Relaxed structures from a DFT study of gaseous TaCl5(OH2); name: aquapentachlorotantalum

They can include metastable forms and fragments. An ion may have rearranged or come apart. Learned potentials proposed many of the starting structures.

The neutral form of TaCl5(OH2) (5 Cl, 2 H, 1 O and 1 Ta atoms, singlet), relaxed in ωB97X-D3(BJ):
9
pbc="F F F"
Ta 0.493 0.229 -0.529
Cl 0.238 2.182 0.709
Cl 1.634 0.997 -2.311
Cl 0.251 -2.015 -1.096
Cl 2.334 -0.317 0.75
Cl -1.622 0.619 -1.449
O -0.74 -0.541 1.253
H -1.293 -1.299 1.027
H -1.294 0.145 1.647

The cation of TaCl5(OH2) (5 Cl, 2 H, 1 O and 1 Ta atoms, charge +1, doublet), relaxed in ωB97X-D3(BJ):
9
pbc="F F F"
Ta 0.279 0.402 -0.632
Cl 0.252 2.263 0.625
Cl 1.534 1.104 -2.316
Cl 0.617 -1.982 -0.894
Cl 2.176 -0.592 0.567
Cl -1.691 0.354 -1.69
O -0.841 -0.4 1.169
H -1.14 0.148 1.905
H -1.187 -1.296 1.266

The anion of TaCl5(OH2) (5 Cl, 2 H, 1 O and 1 Ta atoms, charge -1, doublet), relaxed in ωB97X-D3(BJ):
9
pbc="F F F"
Ta 0.496 0.086 -0.504
Cl 0.045 2.124 0.73
Cl 1.633 1.161 -2.233
Cl 0.459 -2.188 -1.128
Cl 2.45 -0.332 0.811
Cl -1.737 0.28 -1.495
O -0.838 -0.651 1.243
H -1.692 -0.626 0.78
H -0.815 0.145 1.796

The neutral form of TaCl4(OH2) (4 Cl, 2 H, 1 O and 1 Ta atoms, doublet), relaxed in ωB97X-D3(BJ):
8
pbc="F F F"
Ta 0.293 0.548 0.493
Cl 0.357 2.269 -1.001
Cl -1.729 -0.095 1.429
Cl 1.124 1.679 2.318
Cl 1.885 -1.135 0.455
O -0.538 -0.73 -1.204
H 0.033 -1.467 -1.459
H -1.425 -1.071 -1.031

The cation of TaCl4(OH2) (4 Cl, 2 H, 1 O and 1 Ta atoms, charge +1, singlet), relaxed in ωB97X-D3(BJ):
8
pbc="F F F"
Ta 0.676 -0.195 0.442
Cl 0.789 -1.803 -1.114
Cl -0.836 -0.154 2.094
Cl 1.423 1.797 -0.199
Cl 2.411 -0.847 1.656
O -1.198 0.287 -0.755
H -1.309 0.128 -1.702
H -1.955 0.786 -0.422

The anion of TaCl4(OH2) (4 Cl, 2 H, 1 O and 1 Ta atoms, charge -1, triplet), relaxed in ωB97X-D3(BJ):
8
pbc="F F F"
Ta 0.284 0.577 0.494
Cl 0.304 2.364 -1.079
Cl -1.792 -0.313 1.361
Cl 1.101 1.769 2.405
Cl 1.885 -1.227 0.32
O -0.553 -0.708 -1.331
H 0.111 -1.413 -1.291
H -1.34 -1.05 -0.878
